Relaxed surfaces of Fe3B2O6 (Pnnm)

Miller indices refer to the conventional cell with roughly a = 4.6 Å, b = 5.5 Å, c = 8.6 Å. A slab's termination, or an adsorbate's site, needn't be the most stable one. Unless it was free, the lattice is the bulk crystal's, which may come from another functional.

A (001) slab with OH added as an adsorbate (8 B, 12 Fe, 1 H and 25 O atoms, net moment 0.9 μB), relaxed in r2SCAN+U with the first 16 atoms held:
46
Lattice="4.5977 5.5418 0 -4.5977 5.5418 0 0 0 21.6831" pbc="T T F"
Fe -0.007 2.77 6.157
Fe -0.007 8.31 6.157
O -3.315 4.175 6.286
O 1.283 4.176 6.288
O -1.298 6.905 6.288
O 3.3 6.906 6.286
B -2.58 4.11 7.446
B 2.019 4.11 7.447
Fe -0.008 5.54 7.396
Fe 4.59 5.54 7.393
B -2.034 6.972 7.447
B 2.565 6.971 7.445
O 1.205 1.614 7.462
O -1.221 3.925 7.462
O 1.206 7.156 7.461
O -1.22 9.466 7.462
O -3.257 4.344 8.644
O 1.337 4.34 8.646
O -1.357 6.739 8.645
O 3.247 6.739 8.644
Fe -0.007 2.768 9.126
Fe -0.008 8.313 9.097
Fe -2.307 5.541 10.071
Fe 2.291 5.54 10.092
O 0.943 7.086 10.465
O -0.956 9.541 10.471
O 0.91 1.587 10.561
O -0.926 3.952 10.555
O -1.118 6.683 11.643
O -3.494 4.4 11.651
B 0.245 6.887 11.662
B -0.259 9.739 11.67
B 0.249 1.328 11.764
Fe 2.29 2.786 11.831
B -0.262 4.212 11.756
O 1.097 4.446 11.775
O 3.486 6.639 11.784
Fe 2.294 8.297 11.834
O 0.971 6.997 12.808
O -0.988 9.629 12.815
O 1.011 1.408 12.905
O -1.022 4.129 12.899
Fe -2.299 5.543 13.041
Fe 2.284 5.548 13.203
O 2.257 5.523 15.005
H 2.855 4.933 15.473

A (001) slab with O added as an adsorbate (8 B, 12 Fe and 25 O atoms, net moment 0.2 μB), relaxed in r2SCAN+U with the first 16 atoms held:
45
Lattice="4.5977 5.5418 0 -4.5977 5.5418 0 0 0 21.6831" pbc="T T F"
Fe -0.007 2.77 6.157
Fe -0.007 8.31 6.157
O -3.315 4.175 6.286
O 1.283 4.176 6.288
O -1.298 6.905 6.288
O 3.3 6.906 6.286
B -2.58 4.11 7.446
B 2.019 4.11 7.447
Fe -0.008 5.54 7.396
Fe 4.59 5.54 7.393
B -2.034 6.972 7.447
B 2.565 6.971 7.445
O 1.205 1.614 7.462
O -1.221 3.925 7.462
O 1.206 7.156 7.461
O -1.22 9.466 7.462
O -3.264 4.336 8.641
O 1.339 4.346 8.644
O -1.35 6.745 8.645
O 3.242 6.741 8.645
Fe -0.007 2.769 9.113
Fe -0.008 8.311 9.122
Fe -2.317 5.535 10.08
Fe 2.284 5.557 10.076
O 0.946 1.56 10.488
O -0.956 3.982 10.491
O -0.949 9.521 10.508
O 0.926 7.134 10.553
B 0.281 1.354 11.706
B -0.255 4.222 11.675
O -3.497 4.441 11.676
O 1.105 4.416 11.653
O 3.513 6.722 11.714
B -0.256 9.76 11.703
O -1.1 6.618 11.758
B 0.259 6.863 11.753
Fe -2.288 8.307 11.814
Fe -2.306 2.807 11.907
O 1.052 1.448 12.833
O -0.976 4.137 12.839
O 1.02 6.947 12.895
O -1.002 9.667 12.852
Fe 2.317 5.533 13.047
Fe -2.286 5.527 13.152
O -2.85 4.979 14.544

A (001) slab with O2H added as an adsorbate (8 B, 12 Fe, 1 H and 26 O atoms, net moment 1 μB), relaxed in r2SCAN+U with the first 16 atoms held:
47
Lattice="4.5977 5.5418 0 -4.5977 5.5418 0 0 0 21.6831" pbc="T T F"
Fe -0.007 2.77 6.157
Fe -0.007 8.31 6.157
O -3.315 4.175 6.286
O 1.283 4.176 6.288
O -1.298 6.905 6.288
O 3.3 6.906 6.286
B -2.58 4.11 7.446
B 2.019 4.11 7.447
Fe -0.008 5.54 7.396
Fe 4.59 5.54 7.393
B -2.034 6.972 7.447
B 2.565 6.971 7.445
O 1.205 1.614 7.462
O -1.221 3.925 7.462
O 1.206 7.156 7.461
O -1.22 9.466 7.462
O -3.261 4.348 8.645
O 1.342 4.343 8.646
O -1.354 6.734 8.648
O 3.245 6.739 8.643
Fe -0.012 2.771 9.098
Fe -0.01 8.312 9.123
Fe -2.314 5.538 10.095
Fe 2.287 5.541 10.064
O 0.953 1.557 10.48
O -0.955 4.006 10.471
O 0.918 7.132 10.553
O -0.93 9.49 10.56
O 3.486 6.685 11.647
B 0.25 1.346 11.673
B -0.265 4.2 11.675
O 1.098 4.402 11.663
Fe -2.309 2.791 11.817
Fe 2.295 2.766 11.828
O -3.496 4.469 11.751
O -1.11 6.648 11.765
B 0.251 6.879 11.752
B -0.256 9.767 11.752
O 0.973 1.448 12.825
O -1 4.092 12.816
O 1.002 6.961 12.9
O -1.01 9.692 12.904
Fe 2.291 5.558 13.025
Fe -2.278 5.57 13.192
O -3.032 4.644 14.977
O -2.111 5.781 15.05
H -3.875 5.045 15.239

A (001) slab with O2H added as an adsorbate (8 B, 12 Fe, 1 H and 26 O atoms, net moment 1 μB), relaxed in r2SCAN+U with the first 16 atoms held:
47
Lattice="4.5977 5.5418 0 -4.5977 5.5418 0 0 0 21.6831" pbc="T T F"
Fe -0.007 2.77 6.157
Fe -0.007 8.31 6.157
O -3.315 4.175 6.286
O 1.283 4.176 6.288
O -1.298 6.905 6.288
O 3.3 6.906 6.286
B -2.58 4.11 7.446
B 2.019 4.11 7.447
Fe -0.008 5.54 7.396
Fe 4.59 5.54 7.393
B -2.034 6.972 7.447
B 2.565 6.971 7.445
O 1.205 1.614 7.462
O -1.221 3.925 7.462
O 1.206 7.156 7.461
O -1.22 9.466 7.462
O -3.262 4.346 8.645
O 1.341 4.341 8.646
O -1.352 6.737 8.647
O 3.244 6.738 8.644
Fe -0.008 2.768 9.098
Fe -0.008 8.313 9.124
Fe -2.308 5.54 10.092
Fe 2.293 5.541 10.068
O 0.947 1.544 10.479
O -0.96 3.999 10.472
O 0.919 7.131 10.556
O -0.927 9.495 10.562
B 0.252 1.34 11.678
B -0.264 4.197 11.67
O 1.096 4.401 11.657
O 3.487 6.682 11.665
Fe -2.307 2.784 11.826
Fe 2.292 2.763 11.823
O -3.503 4.45 11.782
O -1.106 6.643 11.77
B 0.256 6.875 11.757
B -0.264 9.756 11.765
O 0.987 1.443 12.822
O -0.998 4.097 12.815
O 1.008 6.96 12.903
O -1.027 9.671 12.907
Fe 2.286 5.541 13.054
Fe -2.278 5.561 13.179
O -2.367 5.618 15.02
O -1.06 5.343 15.554
H -0.978 6.082 16.174

A (001) slab with O2H added as an adsorbate (8 B, 12 Fe, 1 H and 26 O atoms, net moment 1 μB), relaxed in r2SCAN+U with the first 16 atoms held:
47
Lattice="4.5977 5.5418 0 -4.5977 5.5418 0 0 0 21.6831" pbc="T T F"
Fe -0.007 2.77 6.157
Fe -0.007 8.31 6.157
O -3.315 4.175 6.286
O 1.283 4.176 6.288
O -1.298 6.905 6.288
O 3.3 6.906 6.286
B -2.58 4.11 7.446
B 2.019 4.11 7.447
Fe -0.008 5.54 7.396
Fe 4.59 5.54 7.393
B -2.034 6.972 7.447
B 2.565 6.971 7.445
O 1.205 1.614 7.462
O -1.221 3.925 7.462
O 1.206 7.156 7.461
O -1.22 9.466 7.462
O -3.26 4.35 8.646
O 1.338 4.34 8.645
O -1.353 6.735 8.646
O 3.243 6.738 8.644
Fe -0.003 2.763 9.099
Fe -0.008 8.316 9.123
Fe -2.3 5.545 10.097
Fe 2.292 5.544 10.065
O 0.941 1.533 10.48
O -0.968 3.983 10.472
O 0.917 7.135 10.548
O -0.938 9.496 10.554
O 1.097 4.4 11.639
B 0.256 1.34 11.689
B -0.263 4.194 11.664
O 3.491 6.679 11.679
B 0.245 6.862 11.744
O -3.509 4.431 11.761
O -1.11 6.613 11.751
Fe -2.301 8.288 11.806
Fe 2.29 8.315 11.825
B -0.273 9.747 11.755
O 1.002 1.451 12.825
O -0.986 4.084 12.814
O 1.004 6.951 12.889
O -1.024 9.666 12.904
Fe 2.274 5.523 13.037
Fe -2.344 5.471 13.198
O -2.659 5.152 15.02
O -1.723 6.281 15.097
H -2.307 7.003 15.378

A (001) slab with O2H added as an adsorbate (8 B, 12 Fe, 1 H and 26 O atoms, net moment 1 μB), relaxed in r2SCAN+U with the first 16 atoms held:
47
Lattice="4.5977 5.5418 0 -4.5977 5.5418 0 0 0 21.6831" pbc="T T F"
Fe -0.007 2.77 6.157
Fe -0.007 8.31 6.157
O -3.315 4.175 6.286
O 1.283 4.176 6.288
O -1.298 6.905 6.288
O 3.3 6.906 6.286
B -2.58 4.11 7.446
B 2.019 4.11 7.447
Fe -0.008 5.54 7.396
Fe 4.59 5.54 7.393
B -2.034 6.972 7.447
B 2.565 6.971 7.445
O 1.205 1.614 7.462
O -1.221 3.925 7.462
O 1.206 7.156 7.461
O -1.22 9.466 7.462
O -3.259 4.348 8.646
O 1.339 4.339 8.645
O -1.353 6.737 8.647
O 3.242 6.739 8.644
Fe -0.003 2.762 9.1
Fe -0.007 8.315 9.12
Fe -2.301 5.547 10.097
Fe 2.29 5.545 10.064
O 0.936 1.53 10.483
O -0.97 3.983 10.474
O 0.916 7.13 10.547
O -0.937 9.499 10.55
O 1.098 4.394 11.637
B 0.254 1.341 11.694
B -0.262 4.193 11.663
O -1.112 6.614 11.75
O 3.489 6.685 11.684
B 0.242 6.86 11.743
O -3.508 4.424 11.76
Fe -2.3 8.285 11.804
Fe 2.287 8.314 11.834
B -0.274 9.745 11.751
O 0.999 1.448 12.83
O -0.981 4.083 12.817
O 1.002 6.947 12.888
O -1.024 9.665 12.899
Fe 2.274 5.52 13.032
Fe -2.341 5.464 13.196
O -2.713 5.174 15.01
O -1.778 6.302 15.097
H -2.376 7.034 15.315

A (001) slab (8 B, 12 Fe and 24 O atoms), relaxed in r2SCAN+U with the first 16 atoms held:
44
Lattice="4.5977 5.5418 0 -4.5977 5.5418 0 0 0 21.6831" pbc="T T F"
Fe -0.007 2.77 6.157
Fe -0.007 8.31 6.157
O -3.315 4.175 6.286
O 1.283 4.176 6.288
O -1.298 6.905 6.288
O 3.3 6.906 6.286
B -2.58 4.11 7.446
B 2.019 4.11 7.447
Fe -0.008 5.54 7.396
Fe 4.59 5.54 7.393
B -2.034 6.972 7.447
B 2.565 6.971 7.445
O 1.205 1.614 7.462
O -1.221 3.925 7.462
O 1.206 7.156 7.461
O -1.22 9.466 7.462
O -3.263 4.335 8.645
O 1.335 4.333 8.646
O -1.351 6.747 8.646
O 3.247 6.746 8.645
Fe -0.007 2.768 9.125
Fe -0.006 8.313 9.124
Fe -2.305 5.541 10.057
Fe 2.292 5.54 10.058
O 0.949 1.562 10.535
O -0.963 3.978 10.535
O 0.948 7.106 10.536
O -0.962 9.517 10.538
B 0.267 1.338 11.735
B -0.279 4.201 11.733
O -3.516 4.381 11.721
O 1.08 4.384 11.715
O -1.095 6.701 11.718
O 3.505 6.699 11.719
B 0.264 6.882 11.734
B -0.278 9.741 11.736
Fe 2.291 2.772 11.784
Fe 2.292 8.31 11.784
O 1.001 1.403 12.895
O -1.012 4.137 12.894
O 0.998 6.943 12.894
O -1.014 9.679 12.896
Fe -2.304 5.541 13.025
Fe 2.291 5.541 13.027
